Relaxed point defects in Ba7Bi2O12 (R32)

Each is one defect in a periodic cell, named by the atoms that it adds and removes. Nearby atoms may have rearranged, and its site needn't be the most stable one. Unless it was free, the lattice is the bulk crystal's, which may come from another functional.

Ba in place of one O atom (Ba22Bi6O35, charge +3, atomic moments summing to 0.8 μB), relaxed in r2SCAN+rVV10:
63
Lattice="5.1728 8.9595 0 10.3455 0 0 0 0 -12.674" pbc="T T T"
Ba 10.291 0 -12.656
Ba 8.451 3.248 -12.641
Ba 13.609 5.716 -12.63
Ba 8.868 8.953 -12.632
O 11.029 4.3 -12.525
O 8.52 6.179 -12.518
O 11.402 7.421 -12.512
Bi 5.139 2.987 -11.735
O 9.598 1.599 -10.709
O 14.474 7.524 -10.716
O 6.875 8.795 -10.722
Ba 6.882 0.075 -10.57
Ba 1.75 2.923 -10.556
Ba 6.795 5.947 -10.562
O 4.44 1.391 -10.377
O 6.883 3.178 -10.397
O 4.112 4.392 -10.386
Bi 15.48 8.954 -9.495
O 11.01 7.589 -8.657
O 11.429 4.51 -8.56
O 8.533 5.738 -8.585
Ba 8.863 3.042 -8.507
Ba 13.606 6.154 -8.517
Ba 8.479 8.695 -8.526
Ba 5.16 3.005 -8.446
O 8.53 0.17 -8.294
O 0.98 1.388 -8.197
O 5.856 7.37 -8.228
Bi 10.332 5.962 -7.519
Ba 6.498 0.004 -6.504
O 4.173 1.525 -6.47
O 6.965 2.781 -6.471
O 4.469 4.539 -6.412
Ba 1.891 3.212 -6.316
Ba 7.019 5.729 -6.329
Ba 15.377 8.958 -6.327
O 9.667 4.391 -6.152
O 12.142 6.262 -6.164
O 9.31 7.406 -6.214
Bi 5.24 2.913 -5.131
O 11.044 1.645 -4.457
O 6.16 7.482 -4.456
Ba 3.36 0.222 -4.152
Ba 10.375 6.043 -4.209
O 6.049 1.211 -4.125
Ba 8.505 2.914 -4.104
Ba 3.75 5.744 -4.057
O 3.46 3.072 -4.012
O 6.254 4.385 -4.025
Bi 0.007 0.001 -3.136
O 9.284 4.603 -2.272
O 12.066 5.754 -2.25
O 9.63 7.594 -2.234
Ba 11.978 2.997 -2.068
Ba 6.935 6.028 -2.063
Ba 12.052 8.9 -1.985
O 1.703 0.148 -1.944
O 9.259 1.464 -1.916
O 4.36 7.341 -1.919
Bi 10.321 5.973 -0.904
O 6.217 1.532 -0.122
O 3.336 2.76 -0.116
O 5.85 4.648 -0.128

Ba in place of one Bi atom (Ba22Bi5O36, charge -3), loosely relaxed in r2SCAN+rVV10:
63
Lattice="5.1728 8.9595 0 10.3455 0 0 0 0 -12.674" pbc="T T T"
O 11.118 4.36 -12.594
O 8.565 6.113 -12.593
O 11.362 7.449 -12.598
Ba 0.002 0 -12.437
Bi 5.174 2.987 -11.775
O 9.656 1.856 -10.867
O 14.251 7.429 -10.864
O 7.128 8.63 -10.863
Ba 7.037 0.139 -10.57
Ba 1.77 2.792 -10.566
Ba 6.707 6.025 -10.567
O 6.878 3.257 -10.453
O 4.561 1.386 -10.443
O 4.095 4.324 -10.448
Ba 15.508 8.954 -8.815
Ba 13.578 6.091 -8.652
Ba 8.846 3.114 -8.65
O 11.36 4.495 -8.642
O 8.557 5.835 -8.637
O 11.12 7.586 -8.644
Ba 8.619 8.718 -8.65
Ba 5.187 2.993 -8.396
O 7.992 0.754 -8.244
O 1.798 1.651 -8.237
O 5.699 6.554 -8.241
Bi 10.347 5.974 -7.561
O 4.303 1.516 -6.371
O 6.884 2.976 -6.364
O 4.331 4.476 -6.364
Ba 6.719 0.008 -6.301
Ba 1.823 3.136 -6.301
Ba 6.979 5.817 -6.299
O 9.64 4.37 -6.22
O 12.09 6.161 -6.221
O 9.316 7.392 -6.222
Bi 5.174 2.987 -5.046
O 11.054 1.641 -4.354
O 6.239 7.527 -4.356
O 13.743 8.753 -4.354
Ba 3.289 0.222 -4.256
Ba 8.506 2.735 -4.256
Ba 3.724 6.005 -4.253
Ba 10.343 5.975 -4.289
O 5.944 1.358 -3.961
O 3.381 3.129 -3.956
O 6.198 4.469 -3.959
Bi 0.001 0.001 -3.222
O 9.342 4.543 -2.353
O 12.081 5.82 -2.357
O 9.606 7.555 -2.353
Ba 11.967 2.956 -2.078
Ba 6.922 6.079 -2.081
Ba 12.148 8.886 -2.082
O 1.736 0.176 -1.929
O 9.332 1.414 -1.927
O 4.46 7.374 -1.927
Bi 10.346 5.973 -0.997
O 6.308 1.588 -0.186
O 3.389 2.698 -0.176
O 5.812 4.674 -0.184
Ba 8.497 3.256 -0.027
Ba 13.618 5.724 -0.03
Ba 8.922 8.935 -0.024

Ba in place of one Bi atom (Ba22Bi5O36, charge -2, atomic moments summing to 0.9 μB), loosely relaxed in r2SCAN+rVV10:
63
Lattice="5.1728 8.9595 0 10.3455 0 0 0 0 -12.674" pbc="T T T"
O 11.112 4.357 -12.586
O 8.563 6.124 -12.587
O 11.37 7.448 -12.587
Ba 10.351 0.013 -12.462
Bi 5.167 2.991 -11.775
O 9.641 1.844 -10.851
O 14.284 7.439 -10.837
O 7.119 8.656 -10.835
Ba 7.025 0.135 -10.597
Ba 1.756 2.814 -10.602
Ba 6.724 6.028 -10.594
O 4.555 1.389 -10.429
O 6.876 3.263 -10.449
O 4.085 4.328 -10.443
Ba 15.51 8.958 -8.852
Ba 8.849 3.142 -8.658
O 11.368 4.488 -8.639
O 8.562 5.855 -8.64
Ba 13.577 6.073 -8.632
O 11.149 7.584 -8.636
Ba 8.649 8.704 -8.639
Ba 5.195 3.011 -8.403
O 8.038 0.739 -8.228
O 1.728 1.61 -8.219
O 5.699 6.568 -8.244
Bi 10.354 5.974 -7.55
O 4.283 1.519 -6.403
O 6.891 2.951 -6.389
O 4.336 4.483 -6.381
Ba 1.821 3.142 -6.276
Ba 6.987 5.807 -6.276
Ba 11.878 8.95 -6.271
O 9.639 4.373 -6.228
O 12.093 6.148 -6.218
O 9.327 7.392 -6.222
Bi 5.17 2.983 -5.063
O 11.052 1.641 -4.364
O 6.239 7.523 -4.36
O 13.74 8.749 -4.357
Ba 10.345 5.97 -4.27
Ba 3.288 0.222 -4.247
Ba 8.504 2.732 -4.247
Ba 3.727 5.999 -4.24
O 5.933 1.352 -3.983
O 3.376 3.131 -3.978
O 6.204 4.459 -3.98
Bi 0.001 0 -3.229
O 9.34 4.545 -2.342
O 12.084 5.817 -2.342
O 9.612 7.559 -2.342
Ba 11.964 2.958 -2.087
Ba 6.924 6.074 -2.087
Ba 12.144 8.887 -2.088
O 1.735 0.177 -1.931
O 9.331 1.412 -1.928
O 4.463 7.377 -1.922
Bi 10.346 5.975 -0.99
O 6.296 1.581 -0.174
O 3.381 2.705 -0.17
O 5.812 4.676 -0.176
Ba 8.487 3.254 -0.038
Ba 13.62 5.732 -0.035
Ba 8.922 8.939 -0.033

Bi in place of one O atom (Ba21Bi7O35, charge +1), loosely relaxed in r2SCAN+rVV10:
63
Lattice="5.1728 8.9595 0 10.3455 0 0 0 0 -12.674" pbc="T T T"
O 11.048 4.33 -12.558
O 8.521 6.168 -12.55
O 11.371 7.443 -12.525
Bi 5.126 2.986 -11.706
O 9.611 1.752 -10.854
O 6.998 8.659 -10.894
O 14.33 7.506 -10.813
Ba 6.892 0.083 -10.576
Ba 1.721 2.963 -10.61
Ba 6.817 5.944 -10.593
O 4.416 1.393 -10.367
O 6.864 3.149 -10.355
O 4.112 4.398 -10.366
Bi 10.327 0.012 -9.661
O 11.449 4.495 -8.585
O 8.56 5.747 -8.635
O 11.08 7.606 -8.644
Ba 8.862 2.993 -8.47
Ba 13.647 6.199 -8.477
Ba 8.471 8.684 -8.527
Ba 5.133 2.998 -8.405
O 8.589 0.262 -7.919
O 5.826 7.326 -7.877
O 1.14 1.294 -7.734
Bi 10.351 5.962 -7.551
O 6.943 2.799 -6.451
Bi 5.164 8.916 -6.546
O 4.213 1.533 -6.426
O 4.475 4.534 -6.38
Ba 11.726 8.945 -6.373
Ba 7.057 5.7 -6.272
O 9.335 7.404 -6.268
Ba 1.893 3.256 -6.228
O 9.665 4.402 -6.191
O 12.12 6.22 -6.168
Bi 5.24 2.923 -5.086
O 6.323 7.51 -4.553
O 11.051 1.675 -4.537
Ba 3.259 0.227 -4.215
Ba 10.327 6.064 -4.235
O 6.062 1.254 -4.057
Ba 8.537 2.864 -4.144
Ba 3.751 5.794 -4.08
O 3.467 3.107 -3.958
O 6.261 4.387 -3.98
Bi 15.385 8.927 -3.339
O 9.317 4.601 -2.31
O 12.046 5.8 -2.3
O 9.605 7.603 -2.261
O 1.602 0.171 -2.087
Ba 11.904 2.957 -2.107
Ba 6.915 6.092 -2.097
Ba 12.08 8.916 -1.983
O 9.217 1.494 -1.908
O 4.446 7.219 -1.893
Bi 10.318 5.987 -0.938
O 6.185 1.52 -0.102
O 3.323 2.775 -0.114
O 5.867 4.627 -0.105
Ba 15.462 8.954 -0.115
Ba 3.686 0.021 -0.028
Ba 8.424 3.256 -0.023
Ba 13.621 5.712 -0.008

Bi in place of one O atom (Ba21Bi7O35, charge +3), relaxed in r2SCAN+rVV10:
63
Lattice="5.1728 8.9595 0 10.3455 0 0 0 0 -12.674" pbc="T T T"
Ba 8.454 3.244 -12.651
Ba 13.629 5.722 -12.661
Ba 8.881 8.956 -12.633
O 11.031 4.296 -12.543
O 8.508 6.193 -12.53
O 11.389 7.424 -12.512
Bi 5.137 2.986 -11.729
O 9.672 1.623 -10.656
O 14.53 7.515 -10.694
Ba 6.891 0.068 -10.571
Ba 1.754 2.964 -10.586
Ba 6.811 5.935 -10.577
O 6.891 8.815 -10.597
O 4.439 1.384 -10.379
O 6.892 3.165 -10.391
O 4.125 4.395 -10.382
Bi 15.463 8.954 -9.462
O 11.417 4.494 -8.584
O 8.548 5.78 -8.617
O 11.069 7.6 -8.634
Ba 8.855 3.039 -8.453
Ba 13.62 6.155 -8.47
Ba 5.174 2.986 -8.44
Ba 8.522 8.711 -8.45
O 8.555 0.195 -8.287
O 5.79 7.484 -8.015
O 0.906 1.246 -7.885
Bi 10.345 5.968 -7.528
O 4.204 1.53 -6.468
O 6.962 2.778 -6.464
O 4.479 4.536 -6.424
Ba 7.029 5.706 -6.369
Ba 11.781 8.952 -6.44
Ba 1.899 3.245 -6.318
Bi 15.488 8.956 -6.304
O 9.653 4.414 -6.167
O 12.136 6.207 -6.165
O 9.36 7.413 -6.23
Bi 5.235 2.922 -5.123
O 6.229 7.654 -4.876
O 10.989 1.549 -4.797
Ba 3.288 0.222 -4.229
Ba 10.354 6.065 -4.214
O 6.052 1.252 -4.099
Ba 8.515 2.897 -4.143
Ba 3.739 5.771 -4.093
O 3.438 3.095 -4.018
O 6.255 4.421 -4.039
Bi 15.316 8.921 -3.201
O 9.301 4.597 -2.282
O 12.062 5.767 -2.266
O 9.612 7.607 -2.225
O 1.604 0.142 -2.132
Ba 11.946 2.975 -2.096
Ba 6.934 6.044 -2.079
Ba 12.026 8.928 -1.985
O 9.287 1.489 -1.852
O 4.485 7.236 -1.841
Bi 10.32 5.975 -0.917
O 6.186 1.512 -0.112
O 3.323 2.755 -0.121
O 5.881 4.627 -0.125
Ba 0.04 0.005 -0.012

Bi in place of one O atom (Ba21Bi7O35, charge +5), relaxed in r2SCAN+rVV10:
63
Lattice="5.1728 8.9595 0 10.3455 0 0 0 0 -12.674" pbc="T T T"
Ba 8.478 3.251 -12.638
Ba 13.632 5.715 -12.634
Ba 8.916 8.949 -12.624
O 11.069 4.297 -12.524
O 8.532 6.17 -12.519
O 11.43 7.428 -12.515
Bi 5.167 2.991 -11.743
O 9.648 1.601 -10.681
O 14.535 7.514 -10.692
Ba 6.861 0.058 -10.561
Ba 1.781 2.96 -10.574
Ba 6.836 5.93 -10.572
O 6.876 8.821 -10.606
O 4.462 1.388 -10.389
O 6.912 3.199 -10.415
O 4.127 4.398 -10.405
Bi 15.461 8.958 -9.492
O 11.392 4.468 -8.556
O 8.505 5.787 -8.558
O 11.028 7.584 -8.631
Ba 5.178 3.001 -8.459
Ba 8.837 3.076 -8.478
Ba 13.576 6.109 -8.499
Ba 8.527 8.71 -8.448
O 8.592 0.167 -8.218
O 5.737 7.514 -7.933
O 0.82 1.245 -7.85
Bi 10.326 5.957 -7.504
O 4.183 1.529 -6.486
O 6.95 2.808 -6.475
Ba 11.696 8.957 -6.466
O 4.448 4.537 -6.448
Bi 15.296 8.934 -6.443
Ba 1.87 3.211 -6.298
Ba 7.022 5.734 -6.31
O 9.644 4.389 -6.152
O 12.123 6.218 -6.18
O 9.326 7.4 -6.175
Bi 5.22 2.94 -5.153
O 10.881 1.469 -4.673
O 5.977 7.645 -4.684
Ba 3.466 0.216 -4.201
Ba 8.465 2.926 -4.167
Ba 3.702 5.772 -4.16
Ba 10.389 6.003 -4.194
O 6.037 1.253 -4.125
O 3.422 3.061 -4.046
O 6.212 4.436 -4.043
Bi 0.158 0.031 -3.184
O 9.299 4.578 -2.251
O 12.103 5.759 -2.236
O 9.654 7.58 -2.236
O 9.344 1.393 -2.108
Ba 12.051 3.042 -2.056
Ba 6.963 5.97 -2.059
O 4.375 7.46 -2.149
O 1.802 0.152 -1.982
Ba 12.046 8.909 -2.014
Bi 10.345 5.973 -0.899
O 6.263 1.536 -0.121
O 3.359 2.767 -0.119
O 5.874 4.669 -0.134
Ba 15.491 8.956 -0.001

Bi in place of one O atom (Ba21Bi7O35, charge +7), loosely relaxed in r2SCAN+rVV10:
63
Lattice="5.1728 8.9595 0 10.3455 0 0 0 0 -12.674" pbc="T T T"
Ba 8.414 3.281 -12.665
Ba 13.542 5.743 -12.561
O 8.472 6.239 -12.596
Ba 15.439 8.936 -12.582
O 10.961 4.35 -12.518
O 11.38 7.483 -12.547
Bi 5.1 2.995 -11.783
Ba 6.719 5.949 -10.662
Ba 6.833 0.113 -10.602
O 9.467 1.541 -10.587
Ba 12.028 2.945 -10.591
O 6.81 8.717 -10.583
O 14.461 7.57 -10.456
O 4.41 1.386 -10.392
O 6.839 3.18 -10.427
O 4.07 4.381 -10.406
Bi 10.303 0.063 -9.339
O 8.29 5.789 -8.606
Ba 13.482 6.05 -8.558
O 11.07 7.57 -8.569
Ba 5.122 3.009 -8.52
Ba 8.762 3.019 -8.486
O 11.289 4.514 -8.514
Ba 8.437 8.808 -8.517
O 1.006 1.432 -8.209
O 8.653 0.327 -7.823
Bi 10.088 5.973 -7.679
O 5.607 7.52 -7.729
O 4.337 4.58 -6.461
Ba 6.367 0.068 -6.418
O 4.145 1.528 -6.371
O 6.834 2.744 -6.335
Ba 12.041 2.997 -6.332
O 9.674 4.505 -6.168
Ba 6.987 5.747 -6.243
O 9.342 7.371 -6.22
Bi 14.717 8.276 -6.166
O 13.183 6.934 -5.999
Bi 5.051 3.101 -5.241
O 5.749 7.632 -4.68
O 8.519 0.249 -4.54
O 11.037 1.559 -4.433
Ba 3.123 0.157 -4.221
Ba 8.567 2.994 -4.193
Ba 10.603 6.08 -4.241
O 3.442 2.925 -3.96
O 6.18 4.338 -3.993
Ba 3.761 5.705 -3.781
Bi 10.238 0.165 -3.126
O 9.32 4.726 -2.383
O 9.696 7.657 -2.389
O 12.091 5.765 -2.169
Ba 6.937 6.052 -2.056
O 1.65 0.047 -1.984
Ba 11.938 3.006 -2.01
O 14.612 7.543 -2.008
Ba 12.06 8.902 -1.982
O 9.281 1.55 -1.892
Bi 10.299 6.016 -0.934
O 6.178 1.542 -0.159
O 5.781 4.684 -0.179
O 3.277 2.777 -0.108
Ba 3.677 0.022 -0.009

Bi in place of one O atom (Ba21Bi7O35, charge -1), loosely relaxed in r2SCAN+rVV10:
63
Lattice="5.1728 8.9595 0 10.3455 0 0 0 0 -12.674" pbc="T T T"
O 10.933 4.203 -12.57
O 8.255 5.951 -12.442
O 11.618 7.396 -12.346
Bi 4.981 2.868 -11.765
Ba 9.43 7.611 -10.905
O 9.639 1.541 -10.783
O 14.554 7.571 -10.776
Ba 7.165 0.269 -10.692
Ba 12.012 2.938 -10.598
O 6.829 3.012 -10.577
Ba 6.463 5.841 -10.57
O 6.914 8.694 -10.504
O 4.432 1.335 -10.355
O 4.073 4.361 -10.401
Bi 10.31 0.003 -9.358
O 8.519 5.938 -8.768
O 11.312 4.628 -8.706
O 11.027 7.725 -8.69
Ba 5.202 2.97 -8.489
Ba 8.892 3.049 -8.489
Ba 13.584 6.22 -8.512
O 8.484 0.272 -8.362
O 0.928 1.551 -8.261
O 5.734 7.32 -8.192
Ba 8.223 8.902 -8.149
Bi 10.288 6.077 -7.577
O 4.108 1.664 -6.579
O 6.923 2.829 -6.568
O 4.46 4.605 -6.576
Ba 6.85 0.011 -6.358
Ba 12.081 3.259 -6.355
Ba 6.925 5.862 -6.362
O 9.547 4.508 -6.29
O 9.319 7.482 -6.26
O 12.031 6.194 -6.249
Bi 5.178 3.011 -5.206
Ba 3.245 0.351 -4.456
O 10.999 1.875 -4.49
O 6.438 7.433 -4.417
O 13.816 8.714 -4.384
O 5.915 1.324 -4.206
Ba 8.472 2.707 -4.232
O 3.383 3.255 -4.176
Ba 3.772 6.015 -4.244
Ba 10.235 6.09 -4.207
O 6.24 4.431 -4.137
Bi 0.102 0.04 -3.345
O 9.18 4.493 -2.487
O 12.175 5.784 -2.498
O 9.6 7.965 -2.53
Ba 11.873 3.192 -2.266
Ba 6.851 5.879 -2.121
Ba 12.235 8.745 -2.128
O 9.194 1.379 -1.754
O 4.569 7.246 -1.763
Bi 3.672 0.546 -1.1
Bi 10.254 5.976 -0.934
O 5.702 1.368 -0.436
O 5.726 4.442 -0.201
O 3.157 2.758 -0.106
Ba 8.441 3.212 -0.1
Ba 13.598 5.744 -0.08
Ba 0.314 0.001 -0.049

Bi in place of one O atom (Ba21Bi7O35, charge -3), loosely relaxed in r2SCAN+rVV10:
63
Lattice="5.1728 8.9595 0 10.3455 0 0 0 0 -12.674" pbc="T T T"
Ba 10.272 0 -12.658
Ba 8.572 3.201 -12.636
O 11.278 4.204 -12.594
Ba 13.653 5.784 -12.641
O 11.667 7.46 -12.397
O 8.535 5.792 -12.208
Bi 5.134 2.8 -11.946
Ba 9.275 8.176 -11.432
O 9.654 1.609 -10.646
Ba 1.886 2.782 -10.601
Ba 6.554 5.854 -10.567
O 14.466 7.625 -10.65
O 6.841 8.689 -10.566
Ba 7.091 0.284 -10.5
O 6.896 3.148 -10.466
O 3.879 4.536 -10.303
O 4.452 1.271 -9.983
Bi 10.327 0.021 -9.284
O 11.266 4.527 -8.67
O 8.458 5.883 -8.651
O 11.004 7.627 -8.743
Ba 5.174 3.176 -8.577
Ba 8.874 3.077 -8.485
Ba 13.549 6.244 -8.482
Ba 8.358 8.832 -8.261
O 8.539 0.32 -8.236
O 1.042 1.507 -8.239
O 5.745 7.319 -8.163
Bi 10.275 6.032 -7.584
O 4.124 1.735 -6.684
O 6.903 2.871 -6.574
O 4.429 4.672 -6.495
Ba 6.749 0.03 -6.406
Ba 12.086 3.279 -6.394
Ba 6.93 5.871 -6.326
O 9.376 7.5 -6.274
O 9.532 4.523 -6.198
O 11.984 6.165 -6.221
Bi 5.162 3.032 -5.255
Ba 3.19 0.385 -4.685
O 10.985 1.87 -4.591
O 13.574 8.631 -4.469
Ba 8.485 2.736 -4.282
O 6.743 7.356 -4.294
O 5.861 1.349 -4.242
O 3.375 3.212 -4.17
Ba 3.699 5.984 -4.19
Ba 10.192 6.174 -4.152
O 6.223 4.399 -4.124
Bi 15.485 8.945 -3.483
O 9.581 8.198 -2.552
O 9.254 4.45 -2.461
O 12.179 5.735 -2.49
Ba 11.835 3.104 -2.317
Ba 6.891 5.745 -2.099
Ba 12.099 8.889 -2.118
O 9.36 1.428 -1.928
O 4.605 7.244 -1.822
Bi 7.847 8.926 -1.583
Bi 10.385 5.913 -0.851
O 3.025 1.613 -0.286
O 6.567 1.501 -0.171
O 5.757 4.641 -0.193

Bi in place of one O atom (Ba21Bi7O35, charge +2, atomic moments summing to 0.9 μB), relaxed in r2SCAN+rVV10:
63
Lattice="5.1728 8.9595 0 10.3455 0 0 0 0 -12.674" pbc="T T T"
Ba 8.453 3.251 -12.655
Ba 13.627 5.718 -12.666
O 11.048 4.31 -12.554
Ba 8.885 8.959 -12.642
O 8.518 6.174 -12.542
O 11.382 7.431 -12.523
Bi 5.138 2.989 -11.719
O 9.646 1.707 -10.762
O 14.433 7.494 -10.759
O 6.985 8.737 -10.744
Ba 6.902 0.074 -10.563
Ba 1.746 2.95 -10.597
Ba 6.808 5.951 -10.583
O 4.44 1.394 -10.37
O 6.883 3.173 -10.381
O 4.12 4.393 -10.376
Bi 10.291 0.002 -9.518
O 11.423 4.485 -8.582
O 8.541 5.763 -8.619
O 11.055 7.595 -8.644
Ba 8.864 3.014 -8.465
Ba 13.628 6.174 -8.48
Ba 8.487 8.707 -8.47
Ba 5.169 2.993 -8.426
O 8.506 0.24 -8.228
O 5.78 7.424 -7.914
O 1.01 1.254 -7.757
Bi 10.342 5.963 -7.539
O 4.214 1.53 -6.452
O 6.96 2.79 -6.451
O 4.476 4.529 -6.402
Bi 15.495 8.937 -6.352
Ba 11.774 8.952 -6.436
Ba 1.891 3.248 -6.274
Ba 7.039 5.703 -6.338
O 9.658 4.411 -6.168
O 12.132 6.216 -6.173
O 9.348 7.408 -6.241
Bi 5.238 2.921 -5.107
O 6.235 7.651 -4.829
O 10.988 1.574 -4.703
Ba 3.272 0.222 -4.232
Ba 10.355 6.072 -4.226
O 6.059 1.252 -4.083
Ba 8.526 2.888 -4.145
Ba 3.744 5.781 -4.09
O 3.448 3.091 -3.991
O 6.25 4.418 -4.013
Bi 15.325 8.929 -3.233
O 9.313 4.6 -2.3
O 12.063 5.775 -2.283
O 9.61 7.605 -2.244
O 1.601 0.139 -2.125
Ba 11.932 2.962 -2.095
Ba 6.931 6.059 -2.075
Ba 12.042 8.932 -1.98
O 9.273 1.495 -1.864
O 4.487 7.214 -1.858
Bi 10.324 5.977 -0.931
O 6.196 1.523 -0.108
O 3.329 2.756 -0.121
O 5.876 4.632 -0.119
Ba 5.186 8.951 -0.027

Bi in place of one O atom (Ba21Bi7O35, charge +4, atomic moments summing to 0.8 μB), relaxed in r2SCAN+rVV10:
63
Lattice="5.1728 8.9595 0 10.3455 0 0 0 0 -12.674" pbc="T T T"
Ba 8.465 3.242 -12.653
Ba 13.635 5.723 -12.658
Ba 8.902 8.958 -12.642
O 11.047 4.299 -12.534
O 8.52 6.19 -12.528
O 11.412 7.427 -12.517
Bi 5.152 2.99 -11.737
O 9.66 1.611 -10.666
O 14.536 7.515 -10.691
Ba 6.878 0.063 -10.567
Ba 1.766 2.969 -10.581
Ba 6.829 5.931 -10.577
O 6.887 8.818 -10.595
O 4.452 1.387 -10.387
O 6.903 3.182 -10.406
O 4.127 4.398 -10.396
Bi 15.463 8.956 -9.475
O 11.404 4.481 -8.568
O 8.527 5.782 -8.589
O 11.047 7.593 -8.633
Ba 5.177 2.995 -8.451
Ba 8.846 3.056 -8.465
Ba 13.598 6.13 -8.486
Ba 8.527 8.711 -8.451
O 8.584 0.177 -8.239
O 5.766 7.502 -7.963
O 0.861 1.244 -7.861
Bi 10.335 5.963 -7.516
O 4.19 1.53 -6.479
O 6.954 2.792 -6.467
Ba 11.734 8.955 -6.453
O 4.463 4.535 -6.436
Bi 15.385 8.935 -6.378
Ba 1.881 3.227 -6.306
Ba 7.027 5.716 -6.336
O 9.646 4.402 -6.16
O 12.129 6.213 -6.174
O 9.338 7.406 -6.203
Bi 5.224 2.928 -5.137
O 6.1 7.636 -4.776
O 10.934 1.517 -4.74
Ba 3.37 0.214 -4.218
Ba 10.374 6.033 -4.206
O 6.035 1.247 -4.112
Ba 8.488 2.909 -4.15
Ba 3.724 5.774 -4.129
O 3.426 3.081 -4.034
O 6.231 4.424 -4.039
Bi 10.32 0.001 -3.207
O 9.295 4.593 -2.269
O 12.08 5.759 -2.253
O 9.638 7.597 -2.236
O 1.701 0.152 -2.067
Ba 11.998 3.009 -2.076
Ba 6.95 6.009 -2.072
O 4.437 7.319 -1.964
Ba 12.046 8.915 -2.003
O 9.307 1.465 -1.948
Bi 10.332 5.975 -0.911
O 6.222 1.523 -0.12
O 3.339 2.765 -0.121
O 5.88 4.648 -0.132
Ba 0.024 0.003 -0.005

Bi in place of one O atom (Ba21Bi7O35, charge +6, atomic moments summing to 0.9 μB), loosely relaxed in r2SCAN+rVV10:
63
Lattice="5.1728 8.9595 0 10.3455 0 0 0 0 -12.674" pbc="T T T"
Ba 3.679 0.02 -12.67
Ba 8.417 3.28 -12.651
Ba 10.328 0.008 -12.595
Ba 13.559 5.753 -12.576
O 8.46 6.239 -12.594
O 10.96 4.347 -12.517
O 11.357 7.469 -12.519
Bi 5.098 2.992 -11.767
Ba 6.842 0.106 -10.578
O 9.521 1.581 -10.639
Ba 12.03 2.957 -10.573
Ba 6.695 5.957 -10.644
O 14.467 7.557 -10.565
O 6.834 8.738 -10.589
O 4.404 1.379 -10.38
O 6.841 3.174 -10.414
O 4.088 4.382 -10.395
Bi 10.282 0.047 -9.385
O 8.285 5.756 -8.603
O 11.03 7.557 -8.561
Ba 5.122 2.986 -8.506
Ba 8.761 2.99 -8.49
O 11.316 4.519 -8.49
Ba 13.512 6.116 -8.53
Ba 8.413 8.79 -8.493
O 0.946 1.413 -8.178
O 8.54 0.278 -8.075
O 5.644 7.498 -7.87
Bi 10.074 5.95 -7.669
O 4.297 4.527 -6.468
Ba 6.441 0.027 -6.401
O 4.155 1.488 -6.352
O 6.828 2.726 -6.32
Ba 12.037 2.988 -6.332
Ba 6.919 5.771 -6.264
O 9.666 4.478 -6.158
O 9.337 7.35 -6.207
Bi 14.868 8.512 -6.208
O 13.379 7.052 -6.066
Bi 5.034 3.077 -5.227
O 5.82 7.614 -4.585
O 10.985 1.55 -4.456
O 8.426 0.216 -4.354
Ba 3.111 0.135 -4.214
Ba 8.54 2.966 -4.164
Ba 10.565 6.064 -4.223
O 3.409 2.94 -3.966
O 6.149 4.343 -4.001
Ba 3.744 5.807 -3.879
Bi 10.212 0.135 -3.119
O 9.302 4.725 -2.376
O 9.693 7.66 -2.378
O 12.081 5.782 -2.175
Ba 6.902 6.051 -2.06
O 1.657 0.082 -1.993
Ba 11.941 3.009 -2.013
Ba 12.077 8.886 -1.961
O 9.33 1.565 -1.854
O 14.637 7.508 -1.941
Bi 10.292 6.014 -0.927
O 5.791 4.668 -0.167
O 6.174 1.542 -0.147
O 3.273 2.77 -0.095

Bi in place of one O atom (Ba21Bi7O35, charge -2, atomic moments summing to 0.8 μB), loosely relaxed in r2SCAN+rVV10:
63
Lattice="5.1728 8.9595 0 10.3455 0 0 0 0 -12.674" pbc="T T T"
O 11.093 4.292 -12.557
O 8.336 6.07 -12.475
O 11.667 7.385 -12.347
Bi 5.116 2.763 -12.007
O 14.497 7.62 -10.752
O 9.647 1.646 -10.746
Ba 1.825 2.844 -10.669
O 6.892 8.722 -10.672
Ba 7.133 0.356 -10.619
Ba 6.413 5.864 -10.635
Ba 9.747 7.181 -10.644
O 6.88 3.19 -10.466
O 3.889 4.518 -10.308
O 4.553 0.93 -10.13
Bi 10.345 0.042 -9.408
Ba 5.083 2.962 -8.651
O 11.25 4.605 -8.673
O 8.536 5.888 -8.643
Ba 8.867 3.074 -8.515
Ba 13.598 6.248 -8.475
O 11.175 7.603 -8.512
O 8.579 0.326 -8.317
O 1.04 1.557 -8.348
O 5.789 7.346 -8.271
Ba 8.277 8.864 -8.222
Bi 10.305 6.022 -7.43
O 4.078 1.648 -6.591
O 6.864 2.834 -6.641
O 4.414 4.597 -6.58
Ba 6.872 0.042 -6.38
Ba 12.085 3.234 -6.398
Ba 6.879 5.858 -6.404
O 9.306 7.494 -6.223
O 9.53 4.505 -6.14
O 12.006 6.136 -6.092
Bi 5.157 3.005 -5.278
O 10.995 1.801 -4.597
Ba 3.169 0.402 -4.462
O 6.423 7.43 -4.47
O 13.785 8.707 -4.416
Ba 8.474 2.745 -4.279
O 5.891 1.328 -4.239
O 3.378 3.195 -4.174
O 6.212 4.415 -4.173
Ba 3.717 5.99 -4.236
Ba 10.165 6.239 -4.132
Bi 0.058 0.016 -3.37
O 9.175 4.541 -2.514
O 12.159 5.728 -2.5
Ba 11.767 3.129 -2.365
O 9.382 8.264 -2.408
Ba 6.844 5.907 -2.167
Ba 12.124 8.907 -2.144
O 9.242 1.52 -1.94
O 4.468 7.272 -1.852
Bi 10.383 5.989 -0.964
O 2.893 1.994 -0.573
Bi 8.492 8.877 -0.553
O 6.573 1.543 -0.268
O 5.743 4.581 -0.298
Ba 10.31 0.075 -0.087
Ba 8.475 3.314 -0.081
Ba 13.653 5.746 -0.046
